Relaxed structures from a DFT study of N on C's site at the coherent twin boundary on (111) in C (Fd-3m)

They can include metastable forms and reference structures, such as a clean host or a free molecule. Learned potentials proposed many of the starting structures, and made any amorphous part.

A guest at one site (C431N, net moment 1 μB), relaxed in r2SCAN:
432
Lattice="7.5515 -4.3599 0 0 8.7197 0 0 0 37.0507" pbc="T T T"
C 6.293 -2.193 1.513
C 2.515 -0.013 1.516
C 5.033 -0.012 1.512
C 1.259 2.167 1.513
C 3.775 2.167 1.516
C 6.293 2.166 1.512
C 0 4.342 1.504
C 2.519 4.347 1.512
C 5.037 4.347 1.516
C 1.259 6.526 1.512
C 3.777 6.527 1.516
C 0 8.707 1.516
C 3.775 -0.738 2.028
C 6.292 -0.741 2.023
C 0 1.441 2.028
C 2.514 1.44 2.031
C 5.033 1.441 2.027
C 1.26 3.619 2.023
C 3.777 3.622 2.028
C 6.295 3.621 2.032
C 0 5.788 2.013
C 2.519 5.801 2.027
C 5.038 5.799 2.031
C 1.257 7.981 2.032
C 0 5.782 3.54
C 3.773 -0.737 3.569
C 6.29 -0.739 3.565
C 0 1.445 3.572
C 2.513 1.441 3.578
C 5.032 1.442 3.567
C 1.262 3.62 3.565
C 3.779 3.623 3.569
C 6.3 3.616 3.578
C 2.52 5.801 3.567
C 5.04 5.801 3.578
C 1.253 7.976 3.578
C 5.032 -1.462 4.083
C 1.243 0.715 4.097
C 3.771 0.717 4.084
C 6.288 0.708 4.075
C 0 2.901 4.082
C 2.52 2.898 4.083
C 5.038 2.897 4.083
C 1.264 5.068 4.075
C 3.781 5.077 4.084
C 6.31 5.075 4.097
C 0 7.221 4.072
C 2.514 7.257 4.083
C 0 7.022 5.535
C 5.02 -1.449 5.625
C 3.765 0.725 5.623
C 6.274 0.699 5.621
C 0 2.915 5.624
C 2.532 2.911 5.625
C 5.048 2.901 5.621
C 1.278 5.058 5.621
C 3.788 5.085 5.623
C 2.504 7.261 5.621
C 6.31 -3.593 5.65
C 1.242 0.767 5.65
C 6.28 -2.152 6.142
C 2.496 -0.001 6.144
C 5.018 -0.01 6.136
C 6.297 2.147 6.121
C 1.272 2.208 6.142
C 3.781 2.18 6.137
C 2.534 4.35 6.136
C 0 4.354 6.137
C 5.056 4.359 6.144
C 1.255 6.506 6.121
C 3.771 6.54 6.137
N 0 0.216 6.217
C 3.773 -2.172 7.677
C 6.288 -2.16 7.685
C 2.515 0.009 7.677
C 5.03 0.008 7.677
C 0 0.06 7.677
C 1.264 2.2 7.685
C 3.779 2.188 7.677
C 6.301 2.186 7.664
C 0 4.367 7.677
C 2.522 4.368 7.677
C 5.037 4.369 7.677
C 1.251 6.546 7.664
C 5.033 -2.895 8.196
C 1.254 -0.711 8.175
C 3.773 -0.718 8.195
C 6.29 -0.712 8.198
C 0 1.487 8.219
C 2.519 1.465 8.196
C 5.037 1.464 8.191
C 1.262 3.647 8.198
C 3.779 3.642 8.195
C 6.298 3.649 8.175
C 0 5.822 8.19
C 2.515 5.824 8.191
C 5.034 -2.895 9.761
C 1.254 -0.712 9.751
C 3.775 -0.716 9.759
C 6.292 -0.713 9.762
C 0 1.475 9.771
C 2.518 1.465 9.761
C 5.036 1.466 9.757
C 1.26 3.647 9.762
C 3.777 3.644 9.759
C 6.298 3.648 9.751
C 0 5.824 9.756
C 2.516 5.825 9.757
C 3.775 -2.168 10.277
C 6.291 -2.165 10.283
C 0 0.015 10.274
C 2.516 0.012 10.274
C 5.034 0.013 10.277
C 1.261 2.195 10.283
C 3.777 2.192 10.277
C 6.295 2.193 10.271
C 0 4.373 10.277
C 2.518 4.373 10.277
C 5.036 4.371 10.274
C 1.257 6.553 10.271
C 3.775 -2.169 11.816
C 6.292 -2.168 11.819
C 0 0.011 11.816
C 2.516 0.01 11.815
C 5.034 0.012 11.817
C 1.26 2.192 11.819
C 3.777 2.191 11.816
C 6.294 2.192 11.814
C 0 4.372 11.817
C 2.518 4.371 11.817
C 5.036 4.37 11.815
C 1.258 6.552 11.814
C 6.293 -3.622 12.331
C 2.517 -1.443 12.33
C 5.034 -1.442 12.332
C 1.259 0.737 12.331
C 3.775 0.737 12.33
C 6.293 0.738 12.33
C 0 2.918 12.332
C 2.518 2.918 12.332
C 5.035 2.917 12.33
C 1.259 5.098 12.33
C 3.777 5.097 12.33
C 0 7.278 12.329
C 6.293 -3.624 13.872
C 2.517 -1.444 13.871
C 5.034 -1.444 13.872
C 1.259 0.736 13.872
C 3.776 0.736 13.871
C 6.293 0.737 13.871
C 0 2.916 13.872
C 2.518 2.916 13.872
C 5.035 2.916 13.871
C 1.259 5.096 13.871
C 3.776 5.096 13.871
C 0 7.276 13.871
C 5.035 -2.898 14.386
C 1.259 -0.718 14.385
C 3.776 -0.718 14.386
C 6.293 -0.717 14.386
C 0 1.462 14.386
C 2.517 1.462 14.386
C 5.035 1.462 14.385
C 1.259 3.643 14.386
C 3.776 3.642 14.386
C 6.293 3.642 14.385
C 0 5.822 14.385
C 2.518 5.822 14.385
C 5.035 -2.899 15.927
C 1.259 -0.719 15.927
C 3.776 -0.719 15.927
C 6.293 -0.719 15.927
C 0 1.461 15.927
C 2.517 1.461 15.927
C 5.035 1.461 15.927
C 1.259 3.641 15.927
C 3.776 3.641 15.927
C 6.293 3.641 15.927
C 0 5.821 15.927
C 2.518 5.821 15.927
C 3.776 -2.173 16.441
C 6.293 -2.173 16.441
C 0 0.007 16.441
C 2.517 0.007 16.441
C 5.034 0.007 16.441
C 1.259 2.187 16.441
C 3.776 2.187 16.441
C 6.293 2.187 16.441
C 0 4.367 16.441
C 2.518 4.367 16.441
C 5.035 4.367 16.441
C 1.259 6.547 16.441
C 3.776 -2.174 17.982
C 6.293 -2.174 17.982
C 0 0.006 17.982
C 2.517 0.006 17.982
C 5.035 0.006 17.982
C 1.259 2.186 17.982
C 3.776 2.186 17.982
C 6.293 2.186 17.982
C 0 4.366 17.982
C 2.517 4.366 17.982
C 5.035 4.366 17.982
C 1.259 6.545 17.982
C 6.293 -3.628 18.496
C 2.517 -1.448 18.496
C 5.035 -1.448 18.496
C 1.259 0.732 18.496
C 3.776 0.732 18.496
C 6.293 0.732 18.496
C 0 2.912 18.496
C 2.517 2.912 18.496
C 5.035 2.912 18.496
C 1.259 5.092 18.496
C 3.776 5.092 18.496
C 0 7.272 18.496
C 6.293 -3.629 20.038
C 2.517 -1.449 20.038
C 5.035 -1.449 20.038
C 1.259 0.73 20.038
C 3.776 0.73 20.038
C 6.293 0.73 20.038
C 0 2.91 20.038
C 2.517 2.91 20.038
C 5.035 2.91 20.038
C 1.259 5.09 20.038
C 3.776 5.09 20.038
C 0 7.27 20.038
C 5.035 -2.903 20.551
C 1.259 -0.723 20.551
C 3.776 -0.723 20.551
C 6.293 -0.723 20.551
C 0 1.457 20.551
C 2.517 1.457 20.551
C 5.035 1.457 20.551
C 1.259 3.637 20.551
C 3.776 3.637 20.551
C 6.293 3.637 20.551
C 0 5.817 20.551
C 2.517 5.817 20.551
C 5.035 -2.905 22.093
C 1.259 -0.725 22.093
C 3.776 -0.725 22.093
C 6.293 -0.725 22.093
C 0 1.455 22.093
C 2.517 1.455 22.093
C 5.035 1.455 22.093
C 1.259 3.635 22.093
C 3.776 3.635 22.093
C 6.293 3.635 22.093
C 0 5.815 22.093
C 2.517 5.815 22.093
C 3.776 -2.178 22.607
C 6.293 -2.178 22.607
C 0 0.001 22.607
C 2.517 0.001 22.607
C 5.035 0.001 22.607
C 1.259 2.181 22.607
C 3.776 2.181 22.607
C 6.293 2.181 22.607
C 0 4.361 22.607
C 2.517 4.361 22.607
C 5.035 4.361 22.607
C 1.259 6.541 22.607
C 3.776 -2.18 24.148
C 6.293 -2.18 24.148
C 0 0 24.148
C 2.517 0 24.148
C 5.035 0 24.148
C 1.259 2.18 24.148
C 3.776 2.18 24.148
C 6.293 2.18 24.148
C 0 4.36 24.148
C 2.517 4.36 24.148
C 5.035 4.36 24.148
C 1.259 6.54 24.148
C 6.293 -3.634 24.662
C 2.517 -1.454 24.662
C 5.035 -1.454 24.662
C 1.259 0.726 24.662
C 3.776 0.726 24.662
C 6.293 0.726 24.662
C 0 2.906 24.662
C 2.517 2.906 24.662
C 5.035 2.906 24.662
C 1.259 5.086 24.662
C 3.776 5.086 24.662
C 0 7.266 24.662
C 5.035 -1.455 26.202
C 1.259 0.725 26.202
C 3.776 0.725 26.202
C 6.293 0.725 26.202
C 0 2.905 26.202
C 2.517 2.905 26.202
C 5.035 2.905 26.202
C 1.259 5.085 26.202
C 3.776 5.085 26.202
C 6.293 5.085 26.202
C 0 7.265 26.202
C 2.517 7.265 26.202
C 3.776 -0.729 26.72
C 6.293 -0.729 26.72
C 0 1.451 26.72
C 2.517 1.451 26.72
C 5.035 1.451 26.72
C 1.259 3.631 26.72
C 3.776 3.631 26.72
C 6.293 3.631 26.72
C 0 5.811 26.72
C 2.517 5.811 26.72
C 5.035 5.811 26.72
C 1.259 7.991 26.72
C 3.776 -0.731 28.285
C 6.293 -0.731 28.285
C 0 1.449 28.285
C 2.517 1.449 28.285
C 5.035 1.449 28.285
C 1.259 3.629 28.285
C 3.776 3.629 28.285
C 6.293 3.629 28.285
C 0 5.809 28.285
C 2.517 5.809 28.285
C 5.035 5.809 28.285
C 1.259 7.989 28.285
C 5.035 -1.458 28.802
C 1.259 0.722 28.802
C 3.776 0.722 28.802
C 6.293 0.722 28.802
C 0 2.902 28.802
C 2.517 2.902 28.802
C 5.035 2.902 28.802
C 1.259 5.082 28.802
C 3.776 5.082 28.802
C 6.293 5.082 28.802
C 0 7.262 28.802
C 2.517 7.262 28.802
C 5.035 -1.459 30.342
C 1.259 0.721 30.342
C 3.776 0.721 30.342
C 6.293 0.721 30.342
C 0 2.901 30.342
C 2.517 2.901 30.342
C 5.035 2.901 30.342
C 1.259 5.081 30.342
C 3.776 5.081 30.342
C 6.293 5.081 30.342
C 0 7.26 30.342
C 2.517 7.26 30.342
C 6.293 -2.186 30.856
C 2.517 -0.006 30.857
C 5.035 -0.006 30.857
C 1.259 2.174 30.856
C 3.776 2.174 30.857
C 6.293 2.174 30.857
C 0 4.353 30.857
C 2.517 4.354 30.857
C 5.035 4.353 30.857
C 1.259 6.533 30.857
C 3.776 6.533 30.857
C 0 8.713 30.856
C 6.293 -2.188 32.398
C 2.517 -0.008 32.398
C 5.035 -0.008 32.398
C 1.259 2.172 32.398
C 3.776 2.172 32.398
C 6.293 2.172 32.398
C 0 4.352 32.398
C 2.518 4.352 32.398
C 5.035 4.352 32.398
C 1.259 6.532 32.398
C 3.776 6.532 32.398
C 0 8.712 32.398
C 3.776 -0.735 32.912
C 6.293 -0.735 32.912
C 0 1.445 32.911
C 2.517 1.445 32.912
C 5.034 1.445 32.912
C 1.259 3.625 32.912
C 3.776 3.625 32.912
C 6.293 3.625 32.912
C 0 5.805 32.912
C 2.518 5.805 32.912
C 5.035 5.805 32.912
C 1.259 7.985 32.912
C 3.776 -0.736 34.453
C 6.293 -0.737 34.453
C 0 1.443 34.452
C 2.517 1.444 34.453
C 5.034 1.444 34.453
C 1.259 3.623 34.453
C 3.776 3.624 34.453
C 6.293 3.623 34.453
C 0 5.804 34.453
C 2.518 5.804 34.453
C 5.035 5.803 34.453
C 1.259 7.983 34.453
C 5.035 -1.463 34.967
C 1.259 0.716 34.967
C 3.776 0.717 34.967
C 6.293 0.717 34.967
C 0 2.895 34.966
C 2.517 2.896 34.967
C 5.034 2.897 34.967
C 1.259 5.076 34.967
C 3.776 5.077 34.967
C 6.293 5.076 34.967
C 0 7.256 34.967
C 2.518 7.256 34.967
C 5.035 -1.465 36.509
C 1.259 0.715 36.509
C 3.775 0.715 36.509
C 6.293 0.715 36.507
C 0 2.893 36.506
C 2.517 2.895 36.509
C 5.034 2.895 36.509
C 1.259 5.075 36.507
C 3.777 5.075 36.509
C 6.293 5.075 36.509
C 0 7.255 36.509
C 2.518 7.255 36.509
C 6.293 -2.193 37.022
C 2.517 -0.012 37.024
C 5.034 -0.012 37.022
C 1.259 2.167 37.022
C 3.775 2.168 37.024
C 6.292 2.169 37.022
C 0 4.345 37.018
C 2.518 4.348 37.022
C 5.035 4.348 37.024
C 1.26 6.528 37.022
C 3.777 6.528 37.024
C 0 8.708 37.023

A guest at one site (C431N, net moment 1 μB), relaxed in r2SCAN:
432
Lattice="7.5515 -4.3599 0 0 8.7197 0 0 0 37.0507" pbc="T T T"
C 6.296 -2.193 1.518
C 2.517 -0.015 1.513
C 5.035 -0.012 1.514
C 1.259 2.167 1.518
C 3.773 2.166 1.518
C 6.292 2.167 1.512
C 0 4.346 1.512
C 2.517 4.346 1.512
C 5.034 4.347 1.514
C 1.259 6.522 1.505
C 3.777 6.527 1.512
C 0.001 8.705 1.513
C 3.777 -0.739 2.026
C 6.295 -0.739 2.029
C 0.006 1.438 2.035
C 2.511 1.438 2.035
C 5.033 1.441 2.027
C 7.55 1.438 2.023
C 1.259 3.621 2.029
C 3.774 3.621 2.029
C 6.292 3.621 2.026
C 2.519 5.798 2.023
C 5.036 5.801 2.027
C 1.259 7.97 2.015
C 1.259 7.959 3.544
C 3.778 -0.739 3.566
C 6.296 -0.738 3.571
C 0.006 1.437 3.588
C 2.512 1.437 3.588
C 5.032 1.444 3.568
C 7.549 1.439 3.564
C 1.259 3.623 3.572
C 3.773 3.622 3.571
C 6.291 3.621 3.566
C 2.52 5.798 3.564
C 5.037 5.804 3.568
C 5.038 -1.462 4.082
C 1.259 0.666 4.082
C 3.773 0.717 4.082
C 6.289 0.718 4.082
C 0.008 2.899 4.094
C 2.51 2.899 4.094
C 5.031 2.898 4.082
C 7.547 2.886 4.073
C 1.259 5.079 4.082
C 3.78 5.078 4.082
C 6.296 5.077 4.082
C 2.523 7.246 4.073
N 1.259 0.51 5.544
C 6.315 -3.633 5.617
C 5.04 -1.454 5.623
C 3.754 0.727 5.617
C 6.277 0.736 5.624
C 0.004 2.939 5.639
C 2.514 2.939 5.639
C 5.029 2.906 5.623
C 7.538 2.878 5.618
C 1.259 5.092 5.623
C 3.793 5.096 5.624
C 2.531 7.238 5.618
C 3.79 -2.185 6.135
C 6.307 -2.175 6.139
C 2.501 -0.041 6.11
C 5.023 0.001 6.137
C 7.533 0.027 6.139
C 3.762 2.185 6.139
C 6.279 2.175 6.135
C 2.537 4.387 6.139
C 5.046 4.361 6.137
C 1.259 6.531 6.136
C 0.017 8.679 6.11
C 1.259 2.423 6.224
C 3.779 -2.172 7.675
C 6.297 -2.171 7.676
C 0.017 0.011 7.662
C 2.501 0.011 7.662
C 5.03 0.009 7.675
C 7.546 0.018 7.684
C 1.259 2.225 7.686
C 3.772 2.188 7.676
C 6.29 2.188 7.675
C 2.523 4.378 7.684
C 5.039 4.368 7.675
C 1.259 6.544 7.677
C 5.038 -2.897 8.193
C 1.259 -0.72 8.19
C 3.771 -0.715 8.184
C 6.291 -0.716 8.195
C 0.007 1.469 8.184
C 2.511 1.469 8.184
C 5.031 1.463 8.193
C 7.548 1.465 8.197
C 3.778 3.644 8.195
C 6.298 3.645 8.184
C 1.259 3.664 8.223
C 2.521 5.825 8.197
C 5.035 -2.895 9.758
C 1.259 -0.715 9.757
C 3.773 -0.714 9.755
C 6.292 -0.715 9.76
C 0.002 1.466 9.755
C 2.516 1.466 9.755
C 5.034 1.465 9.758
C 7.55 1.466 9.762
C 3.777 3.644 9.76
C 6.296 3.646 9.755
C 1.259 3.656 9.773
C 2.519 5.826 9.762
C 3.776 -2.167 10.275
C 6.294 -2.169 10.275
C 0.001 0.012 10.273
C 2.516 0.012 10.273
C 5.033 0.011 10.275
C 7.55 0.015 10.283
C 1.259 2.194 10.276
C 3.775 2.191 10.275
C 6.293 2.193 10.275
C 2.519 4.375 10.283
C 5.036 4.371 10.275
C 1.259 6.552 10.277
C 3.777 -2.168 11.816
C 6.294 -2.17 11.816
C 0.001 0.011 11.815
C 2.517 0.011 11.815
C 5.034 0.01 11.816
C 7.55 0.012 11.82
C 1.259 2.191 11.816
C 3.775 2.19 11.816
C 6.293 2.191 11.816
C 2.519 4.372 11.82
C 5.036 4.37 11.816
C 1.259 6.551 11.817
C 6.294 -3.623 12.33
C 2.518 -1.442 12.33
C 5.035 -1.443 12.33
C 1.259 0.737 12.33
C 3.775 0.737 12.33
C 6.292 0.738 12.331
C 0 2.917 12.331
C 2.518 2.917 12.331
C 5.034 2.917 12.33
C 1.259 5.098 12.332
C 3.777 5.098 12.331
C 0 7.277 12.33
C 6.293 -3.624 13.872
C 2.518 -1.444 13.872
C 5.035 -1.444 13.872
C 1.259 0.736 13.872
C 3.776 0.736 13.872
C 6.292 0.736 13.872
C 0 2.915 13.872
C 2.517 2.915 13.872
C 5.034 2.916 13.872
C 1.259 5.096 13.873
C 3.777 5.096 13.872
C 0 7.276 13.872
C 5.035 -2.898 14.386
C 1.259 -0.718 14.386
C 3.776 -0.718 14.386
C 6.293 -0.718 14.386
C 0 1.462 14.386
C 2.517 1.462 14.386
C 5.034 1.462 14.386
C 1.259 3.642 14.386
C 3.776 3.642 14.386
C 6.293 3.642 14.386
C 0 5.822 14.386
C 2.518 5.822 14.386
C 5.035 -2.899 15.927
C 1.259 -0.719 15.927
C 3.776 -0.719 15.927
C 6.293 -0.719 15.927
C 0 1.46 15.927
C 2.517 1.46 15.927
C 5.034 1.461 15.927
C 1.259 3.64 15.927
C 3.776 3.641 15.927
C 6.293 3.64 15.927
C 0 5.821 15.927
C 2.518 5.821 15.927
C 3.776 -2.173 16.441
C 6.293 -2.173 16.441
C 0 0.007 16.441
C 2.517 0.007 16.441
C 5.035 0.007 16.441
C 1.259 2.187 16.441
C 3.776 2.187 16.441
C 6.293 2.187 16.441
C 0 4.367 16.441
C 2.517 4.367 16.441
C 5.035 4.367 16.441
C 1.259 6.547 16.441
C 3.776 -2.175 17.983
C 6.293 -2.175 17.983
C 0 0.005 17.983
C 2.517 0.005 17.983
C 5.035 0.005 17.983
C 1.259 2.185 17.983
C 3.776 2.185 17.983
C 6.293 2.185 17.983
C 0 4.365 17.983
C 2.517 4.365 17.983
C 5.035 4.365 17.983
C 1.259 6.545 17.983
C 6.293 -3.628 18.496
C 2.517 -1.448 18.496
C 5.035 -1.448 18.496
C 1.259 0.732 18.496
C 3.776 0.732 18.496
C 6.293 0.732 18.496
C 0 2.912 18.496
C 2.517 2.912 18.496
C 5.035 2.912 18.496
C 1.259 5.091 18.496
C 3.776 5.091 18.496
C 0 7.271 18.496
C 6.293 -3.63 20.038
C 2.517 -1.45 20.038
C 5.035 -1.45 20.038
C 1.259 0.73 20.038
C 3.776 0.73 20.038
C 6.293 0.73 20.038
C 0 2.91 20.038
C 2.517 2.91 20.038
C 5.035 2.91 20.038
C 1.259 5.09 20.038
C 3.776 5.09 20.038
C 0 7.27 20.038
C 5.035 -2.904 20.552
C 1.259 -0.724 20.552
C 3.776 -0.724 20.552
C 6.293 -0.724 20.552
C 0 1.456 20.552
C 2.517 1.456 20.552
C 5.035 1.456 20.552
C 1.259 3.636 20.552
C 3.776 3.636 20.552
C 6.293 3.636 20.552
C 0 5.816 20.552
C 2.517 5.816 20.552
C 5.035 -2.905 22.093
C 1.259 -0.725 22.093
C 3.776 -0.725 22.093
C 6.293 -0.725 22.093
C 0 1.455 22.093
C 2.517 1.455 22.093
C 5.035 1.455 22.093
C 1.259 3.635 22.093
C 3.776 3.635 22.093
C 6.293 3.635 22.093
C 0 5.815 22.093
C 2.517 5.815 22.093
C 3.776 -2.179 22.607
C 6.293 -2.179 22.607
C 0 0.001 22.607
C 2.517 0.001 22.607
C 5.035 0.001 22.607
C 1.259 2.181 22.607
C 3.776 2.181 22.607
C 6.293 2.181 22.607
C 0 4.361 22.607
C 2.517 4.361 22.607
C 5.035 4.361 22.607
C 1.259 6.541 22.607
C 3.776 -2.18 24.148
C 6.293 -2.18 24.148
C 0 0 24.148
C 2.517 0 24.148
C 5.035 0 24.148
C 1.259 2.18 24.148
C 3.776 2.18 24.148
C 6.293 2.18 24.148
C 0 4.36 24.148
C 2.517 4.36 24.148
C 5.035 4.36 24.148
C 1.259 6.539 24.148
C 6.293 -3.634 24.662
C 2.517 -1.454 24.662
C 5.035 -1.454 24.662
C 1.259 0.726 24.662
C 3.776 0.726 24.662
C 6.293 0.726 24.662
C 0 2.906 24.662
C 2.517 2.906 24.662
C 5.035 2.906 24.662
C 1.259 5.086 24.662
C 3.776 5.086 24.662
C 0 7.266 24.662
C 5.035 -1.455 26.202
C 1.259 0.724 26.202
C 3.776 0.724 26.202
C 6.293 0.724 26.202
C 0 2.904 26.202
C 2.517 2.904 26.202
C 5.035 2.904 26.202
C 1.259 5.084 26.202
C 3.776 5.084 26.202
C 6.293 5.084 26.202
C 0 7.264 26.202
C 2.517 7.264 26.202
C 3.776 -0.729 26.72
C 6.293 -0.729 26.72
C 0 1.451 26.72
C 2.517 1.451 26.72
C 5.035 1.451 26.72
C 1.259 3.631 26.72
C 3.776 3.631 26.72
C 6.293 3.631 26.72
C 0 5.811 26.72
C 2.517 5.811 26.72
C 5.035 5.811 26.72
C 1.259 7.99 26.72
C 3.776 -0.731 28.285
C 6.293 -0.731 28.285
C 0 1.449 28.285
C 2.517 1.449 28.285
C 5.035 1.449 28.285
C 1.259 3.629 28.285
C 3.776 3.629 28.285
C 6.293 3.629 28.285
C 0 5.809 28.285
C 2.517 5.809 28.285
C 5.035 5.809 28.285
C 1.259 7.989 28.285
C 5.035 -1.458 28.803
C 1.259 0.722 28.803
C 3.776 0.722 28.803
C 6.293 0.722 28.803
C 0 2.902 28.803
C 2.517 2.902 28.803
C 5.035 2.902 28.803
C 1.259 5.082 28.803
C 3.776 5.082 28.803
C 6.293 5.082 28.803
C 0 7.262 28.803
C 2.517 7.262 28.803
C 5.035 -1.459 30.343
C 1.259 0.72 30.343
C 3.776 0.72 30.343
C 6.293 0.72 30.343
C 0 2.9 30.343
C 2.517 2.9 30.343
C 5.035 2.9 30.343
C 1.259 5.08 30.343
C 3.776 5.08 30.343
C 6.293 5.08 30.343
C 0 7.26 30.343
C 2.517 7.26 30.343
C 6.293 -2.187 30.857
C 2.517 -0.007 30.857
C 5.035 -0.007 30.857
C 1.259 2.173 30.857
C 3.776 2.173 30.857
C 6.293 2.173 30.857
C 0 4.353 30.857
C 2.517 4.353 30.857
C 5.035 4.353 30.857
C 1.259 6.533 30.857
C 3.776 6.533 30.857
C 0 8.713 30.857
C 6.293 -2.188 32.398
C 2.517 -0.008 32.398
C 5.035 -0.008 32.398
C 1.259 2.172 32.398
C 3.776 2.172 32.398
C 6.293 2.172 32.398
C 0 4.352 32.398
C 2.517 4.352 32.398
C 5.034 4.352 32.398
C 1.259 6.532 32.398
C 3.776 6.532 32.398
C 0 8.712 32.398
C 3.776 -0.735 32.912
C 6.293 -0.735 32.912
C 0 1.445 32.912
C 2.517 1.445 32.912
C 5.035 1.445 32.912
C 1.259 3.624 32.912
C 3.776 3.625 32.912
C 6.293 3.625 32.912
C 0 5.805 32.912
C 2.517 5.805 32.912
C 5.035 5.805 32.912
C 1.259 7.985 32.912
C 3.776 -0.737 34.454
C 6.293 -0.737 34.454
C 0 1.443 34.453
C 2.517 1.443 34.453
C 5.034 1.443 34.454
C 1.259 3.623 34.453
C 3.776 3.623 34.454
C 6.293 3.623 34.454
C 0 5.803 34.453
C 2.517 5.803 34.453
C 5.035 5.803 34.454
C 1.259 7.983 34.453
C 5.035 -1.464 34.968
C 1.259 0.716 34.967
C 3.776 0.716 34.968
C 6.293 0.716 34.967
C 0 2.896 34.968
C 2.517 2.896 34.968
C 5.034 2.896 34.968
C 1.259 5.075 34.966
C 3.776 5.076 34.967
C 6.293 5.076 34.968
C 0 7.256 34.967
C 2.518 7.256 34.967
C 5.036 -1.465 36.51
C 1.259 0.715 36.509
C 3.776 0.715 36.509
C 6.293 0.715 36.508
C 0.001 2.894 36.509
C 2.517 2.894 36.509
C 5.034 2.895 36.51
C 1.259 5.073 36.506
C 3.776 5.075 36.508
C 6.293 5.075 36.509
C 0 7.254 36.508
C 2.518 7.254 36.508
C 6.295 -2.193 37.025
C 2.518 -0.012 37.022
C 5.035 -0.012 37.023
C 1.259 2.168 37.024
C 3.774 2.167 37.025
C 6.292 2.168 37.022
C 0 4.347 37.022
C 2.517 4.347 37.022
C 5.034 4.348 37.023
C 1.259 6.525 37.019
C 3.777 6.528 37.022
C 0 8.708 37.022
